Relaxed point defects in BaO (Fm-3m)

Each is one defect in a periodic cell, named by the atoms that it adds and removes. Nearby atoms may have rearranged, and its site needn't be the most stable one. Unless it was free, the lattice is the bulk crystal's, which may come from another functional.

One interstitial O atom (Ba27O28, charge -2), loosely relaxed in r2SCAN:
55
Lattice="-8.3162 0 8.3162 0 8.3162 8.3162 -8.3162 8.3162 0" pbc="T T T"
Ba -2.775 2.766 0.016
Ba -5.546 5.541 0.01
Ba -2.774 0.012 2.776
O -2.803 2.804 2.805
Ba -0.012 2.765 2.774
Ba -8.297 5.538 2.776
O -5.508 5.504 2.802
Ba -2.769 5.543 2.777
O -8.316 8.311 2.777
Ba -5.543 8.296 2.773
Ba -5.54 0.014 5.546
Ba -8.294 2.77 5.541
O -5.509 2.806 5.508
Ba -2.775 2.77 5.542
Ba -11.092 5.546 5.547
Ba -5.54 5.544 5.545
O -2.803 5.504 5.512
Ba -0.014 5.538 5.549
Ba -8.319 8.309 5.535
Ba -2.776 8.292 5.543
O -8.293 5.551 5.553
O -11.074 8.338 5.558
O -5.556 8.295 5.552
O -8.337 11.076 5.556
Ba -5.549 11.081 5.551
O -8.318 2.777 8.314
Ba -5.541 2.766 8.299
Ba -8.318 5.541 8.316
O -5.552 5.549 8.295
Ba -2.773 5.538 8.298
O -11.081 5.551 8.343
Ba -16.624 8.313 8.317
O -13.852 8.313 8.318
Ba -11.098 8.314 8.317
O -8.319 8.318 8.313
Ba -5.537 8.314 8.319
O -2.771 8.314 8.318
O -11.075 11.077 8.295
Ba -8.317 11.094 8.321
O -5.555 11.083 8.337
O -8.317 13.853 8.322
O -14.105 10.831 10.833
O -10.83 14.102 10.838
O -8.338 5.549 11.081
Ba -5.552 5.547 11.086
O -11.077 8.292 11.076
Ba -8.319 8.317 11.094
O -5.554 8.334 11.08
Ba -11.096 11.085 11.092
O -8.296 11.08 11.078
Ba -5.541 11.08 11.09
O -12.484 12.48 12.477
O -8.316 8.318 13.856
O -10.831 10.84 14.105
O -14.113 14.118 14.117
